Relaxed surfaces of SrCu4Sn2 (I4/mcm)

Miller indices refer to the conventional cell with roughly a = 8.1 Å, c = 7.7 Å. A slab's termination, or an adsorbate's site, needn't be the most stable one. Unless it was free, the lattice is the bulk crystal's, which may come from another functional.

A (100) slab (24 Cu, 12 Sn and 6 Sr atoms), relaxed in PBEsol:
42
Lattice="7.6998 0 0 0 8.1049 0 0 0 27.5573" pbc="T T F"
Sr 1.925 0 7.887
Sn 3.836 2.777 8.766
Sn 0.014 5.328 8.766
Cu 1.265 3.004 9.085
Cu 6.433 3.013 9.058
Cu 2.584 5.101 9.085
Cu 5.117 5.092 9.058
Sn 7.678 1.187 10.384
Sn 3.872 6.918 10.384
Cu 2.614 1.192 10.65
Cu 5.085 1.193 10.558
Cu 1.236 6.913 10.65
Cu 6.465 6.912 10.558
Sr 5.775 4.052 11.838
Sr 1.925 4.052 11.872
Cu 1.224 1.062 12.789
Cu 6.461 1.067 12.787
Cu 2.626 7.043 12.789
Cu 5.089 7.037 12.787
Sn 3.857 1.36 13.041
Sn 7.692 6.745 13.041
Sn 7.692 2.692 14.516
Sn 3.857 5.413 14.516
Cu 2.626 2.991 14.768
Cu 5.089 2.985 14.771
Cu 1.224 5.114 14.768
Cu 6.461 5.12 14.771
Sr 1.925 0 15.685
Sr 5.775 0 15.719
Cu 1.236 2.861 16.908
Cu 2.614 5.244 16.908
Cu 6.465 2.859 16.999
Cu 5.085 5.246 16.999
Sn 3.872 2.865 17.173
Sn 7.678 5.24 17.173
Cu 2.584 1.048 18.473
Cu 5.117 1.04 18.499
Cu 1.265 7.056 18.473
Cu 6.433 7.065 18.499
Sn 0.014 1.276 18.791
Sn 3.836 6.829 18.791
Sr 1.925 4.052 19.67

A (100) slab (24 Cu, 12 Sn and 6 Sr atoms), relaxed in PBEsol with the first 14 atoms held:
42
Lattice="7.6998 0 0 0 8.1049 0 0 0 26.4673" pbc="T T F"
Sr 1.925 4.052 11.752
Sr 5.775 4.052 11.752
Cu 1.241 1.09 12.843
Cu 6.459 1.09 12.843
Cu 2.609 7.015 12.843
Cu 5.091 7.015 12.843
Sn 3.85 1.314 13.067
Sn 0 6.79 13.067
Sn 0 2.738 14.49
Sn 3.85 5.367 14.49
Cu 2.609 2.962 14.715
Cu 5.091 2.962 14.715
Cu 1.241 5.143 14.715
Cu 6.459 5.143 14.715
Sr 1.925 0 7.896
Sr 5.775 0 7.896
Sn 3.85 2.731 8.662
Sn 0 5.374 8.662
Cu 1.247 3.01 8.961
Cu 6.453 3.01 8.961
Cu 2.603 5.095 8.961
Cu 5.097 5.095 8.961
Sn 0 1.232 10.417
Sn 3.85 6.873 10.417
Cu 2.623 1.197 10.645
Cu 5.077 1.197 10.645
Cu 1.227 6.908 10.645
Cu 6.473 6.908 10.645
Sr 1.925 0 15.666
Sr 5.775 0 15.666
Cu 1.25 2.877 16.935
Cu 6.45 2.877 16.935
Cu 2.6 5.228 16.935
Cu 5.1 5.228 16.935
Sn 3.85 2.889 17.159
Sn 0 5.216 17.159
Cu 2.579 1.052 18.419
Cu 5.121 1.052 18.419
Cu 1.271 7.053 18.419
Cu 6.429 7.053 18.419
Sn 0 1.251 18.617
Sn 3.85 6.854 18.617

A (310) slab (40 Cu, 20 Sn and 10 Sr atoms), relaxed in PBEsol:
70
Lattice="7.6998 0 0 -3.8499 12.815 0 0 0 26.8362" pbc="T T F"
Sn -0.002 7.893 7.735
Cu 2.592 7.749 7.969
Cu 5.104 7.749 7.968
Sn -0.003 12.355 7.987
Sn 3.849 5.415 8.319
Sr 1.966 2.523 8.395
Sr 5.729 2.522 8.396
Cu -1.277 5.748 8.541
Cu 1.274 5.748 8.543
Sn 3.847 9.936 8.459
Cu -2.565 12.174 8.475
Cu 2.561 12.174 8.475
Cu -1.244 9.997 8.699
Cu 1.24 9.997 8.7
Cu 2.619 0.205 10.408
Cu 5.076 0.202 10.407
Sn -0.002 4.589 10.424
Sn -0.002 0.494 10.458
Cu 2.634 4.629 10.667
Cu 5.062 4.629 10.666
Cu 2.604 10.85 10.82
Cu -2.609 10.854 10.818
Sr -1.955 7.68 10.908
Sr 1.953 7.678 10.909
Sn -0.003 10.708 11.046
Sn 3.849 2.291 11.408
Cu 1.257 2.542 11.569
Cu 6.44 2.543 11.568
Cu -1.237 5.139 12.78
Cu 1.235 5.137 12.779
Sn 3.851 9.827 12.913
Sn 3.849 5.513 12.982
Cu -1.229 9.67 13.188
Cu 1.231 9.673 13.185
Sr 1.927 0 13.419
Sr 5.773 0 13.418
Cu 5.079 3.145 13.648
Cu 2.619 3.142 13.651
Sn -0.001 2.988 13.923
Sn 0.001 7.302 13.854
Cu 2.615 7.678 14.058
Cu 5.087 7.676 14.056
Cu -2.591 10.272 15.268
Cu 2.593 10.273 15.267
Sn 0.001 10.524 15.428
Sn 3.853 2.107 15.79
Sr 1.897 5.137 15.928
Sr 5.805 5.135 15.928
Cu 1.246 1.965 16.016
Cu 6.459 1.961 16.018
Cu -1.212 8.185 16.17
Cu 1.215 8.186 16.17
Sn 3.852 8.226 16.413
Sn 3.852 12.321 16.378
Cu -1.226 12.613 16.429
Cu 1.231 12.61 16.428
Cu 2.61 2.818 18.136
Cu 5.094 2.818 18.137
Cu 2.576 7.067 18.294
Cu 5.126 7.067 18.295
Cu 1.289 0.641 18.361
Cu 6.415 0.641 18.361
Sn 0.002 2.879 18.377
Sr -1.879 10.293 18.44
Sr 1.884 10.292 18.441
Sn 0.001 7.399 18.517
Sn 3.853 0.46 18.85
Cu -1.254 5.066 18.868
Cu 1.258 5.066 18.867
Sn 3.852 4.922 19.102

A (110) slab (16 Cu, 8 Sn and 4 Sr atoms), relaxed in PBEsol:
28
Lattice="6.9041 0 0 -2.6105 6.3915 0 0 0 26.8621" pbc="T T F"
Sr 3.22 4.794 7.908
Sn -0.232 4.794 8.624
Cu 3.845 0.549 9.138
Cu 5.206 2.647 9.138
Cu 1.799 0.267 10.547
Sn 6.11 0.57 10.501
Sn 2.941 2.626 10.501
Cu 0.348 2.929 10.547
Cu 4.722 4.631 10.608
Cu 1.719 4.956 10.608
Cu 3.839 0.571 12.072
Cu 5.212 2.625 12.072
Sn -0.232 4.794 12.463
Sr 1.073 1.598 13.423
Sr 3.22 4.794 13.439
Sn 4.525 1.598 14.399
Cu -0.918 3.767 14.79
Cu 0.454 5.82 14.79
Cu 2.575 1.435 16.254
Cu -0.428 1.76 16.254
Cu 3.946 3.463 16.315
Cu 2.495 6.125 16.315
Sn 1.353 3.766 16.361
Sn -1.817 5.821 16.361
Cu -0.912 3.744 17.724
Cu 0.449 5.843 17.724
Sn 4.525 1.598 18.238
Sr 1.073 1.598 18.954

A (101) slab (16 Cu, 8 Sn and 4 Sr atoms), relaxed in PBEsol:
28
Lattice="6.9041 0 0 -2.1468 6.5618 0 0 0 26.2671" pbc="T T F"
Cu 5.356 0.496 8.081
Sn 3.077 1.594 8.388
Sr 1.067 4.515 8.605
Cu 0.572 1.34 8.794
Cu 5.313 2.713 9.258
Sn 4.574 5.217 9.275
Cu 4.543 0.374 10.344
Cu 1.915 0.16 10.489
Sn -0.196 1.821 11.262
Cu -0.85 4.384 11.354
Sr 3.192 2.795 11.726
Cu 4.007 5.846 11.851
Sn 1.347 5.666 12.319
Cu 1.267 0.421 12.963
Cu 0.416 3.364 13.304
Sn 5.093 4.681 13.948
Cu 2.434 4.501 14.416
Sr 5.395 0.99 14.541
Cu 0.387 5.963 14.913
Sn 1.879 1.964 15.005
Cu -0.232 3.625 15.778
Cu 4.045 3.411 15.923
Cu 3.274 1.073 17.009
Sn 1.866 5.13 16.992
Cu 1.111 2.445 17.473
Sr -1.531 5.832 17.662
Sn 5.51 2.191 17.879
Cu 3.231 3.29 18.186
